Relaxed structures: P63/mmc Os(10-10) on Fm-3m LiH(100)

2 cells of Os(10-10) on 3 of LiH(100), with [1-210] along [011]; the film is strained by +3.4% and −1.9% in the plane and −0.4% along its normal. The learned potential PET-MAD placed the film on the substrate, for up to three pairs of terminations. DFT then relaxed up to 6 Å on each side of the interface, with the rest of the substrate held and the rest of the film rigid, and the same atoms of each slab alone.

The interface (H27Li27Os20), relaxed in r2SCAN+rVV10:
74
Lattice="2.822 0 0 0 8.4661 0 0 0 43.2" pbc="T T F"
H 1.411 1.412 7.61
H 1.411 4.234 7.61
H 1.411 7.056 7.61
Li 2.821 2.821 7.673
Li 2.821 5.643 7.673
Li 2.821 8.465 7.673
H 0.001 0.001 9.596
Li 1.409 1.412 9.593
H 0.001 2.823 9.596
Li 1.409 4.234 9.593
H 0.001 5.645 9.596
Li 1.409 7.056 9.593
Li 0 0 11.575
H 1.411 1.411 11.575
Li 0 2.822 11.575
H 1.411 4.233 11.575
Li 0 5.644 11.575
H 1.411 7.055 11.575
H 0 0 13.57
Li 1.411 1.411 13.57
H 0 2.822 13.57
Li 1.411 4.233 13.57
H 0 5.644 13.57
Li 1.411 7.055 13.57
Li 0 0 15.566
H 1.411 1.411 15.566
Li 0 2.822 15.566
H 1.411 4.233 15.566
Li 0 5.644 15.566
H 1.411 7.055 15.566
H 0 0 17.561
Li 1.411 1.411 17.561
H 0 2.822 17.561
Li 1.411 4.233 17.561
H 0 5.644 17.561
Li 1.411 7.055 17.561
H 1.411 1.411 19.493
Li 0 2.839 19.532
Li 0.001 5.644 19.528
Li 0 8.45 19.532
H 1.412 4.271 19.56
H 1.412 7.017 19.56
Li 1.407 1.412 21.411
H 0.002 2.896 21.456
Li 1.413 4.209 21.548
Li 1.413 7.079 21.546
H 0.002 8.392 21.456
H 0.003 5.644 21.802
H 1.414 1.41 23.104
Li 0.003 0.245 23.516
Li 0.003 2.575 23.519
H 1.414 3.952 23.914
Li 0.009 5.645 23.892
H 1.414 7.335 23.914
Os 1.414 3.574 25.624
Os 1.414 7.716 25.624
Os 0.003 1.411 26.34
Os 0.003 5.645 26.464
Os 0.003 3.515 27.93
Os 0.003 7.774 27.93
Os 1.415 1.412 28.699
Os 1.414 5.645 28.724
Os 1.415 3.526 30.306
Os 1.415 7.764 30.306
Os 0.003 1.412 31.073
Os 0.003 5.645 31.073
Os 0.004 3.528 32.675
Os 0.004 7.761 32.675
Os 1.415 1.411 33.455
Os 1.415 5.644 33.455
Os 1.417 3.528 35.015
Os 1.417 7.761 35.015
Os 0.006 1.413 35.664
Os 0.006 5.646 35.664

The strained slab of P63/mmc Os(10-10) alone (Os20), relaxed in r2SCAN+rVV10:
20
Lattice="2.822 0 0 0 8.4661 0 0 0 23.04" pbc="T T F"
Os 1.415 3.527 6.531
Os 1.415 7.76 6.531
Os 0.003 1.41 7.212
Os 0.003 5.643 7.212
Os 0.004 3.527 8.777
Os 0.004 7.76 8.777
Os 1.415 1.41 9.546
Os 1.415 5.643 9.546
Os 1.415 3.527 11.137
Os 1.415 7.76 11.137
Os 0.003 1.41 11.9
Os 0.003 5.644 11.9
Os 0.004 3.527 13.502
Os 0.004 7.76 13.502
Os 1.415 1.41 14.282
Os 1.415 5.643 14.282
Os 1.417 3.527 15.842
Os 1.417 7.76 15.842
Os 0.006 1.412 16.491
Os 0.006 5.645 16.491
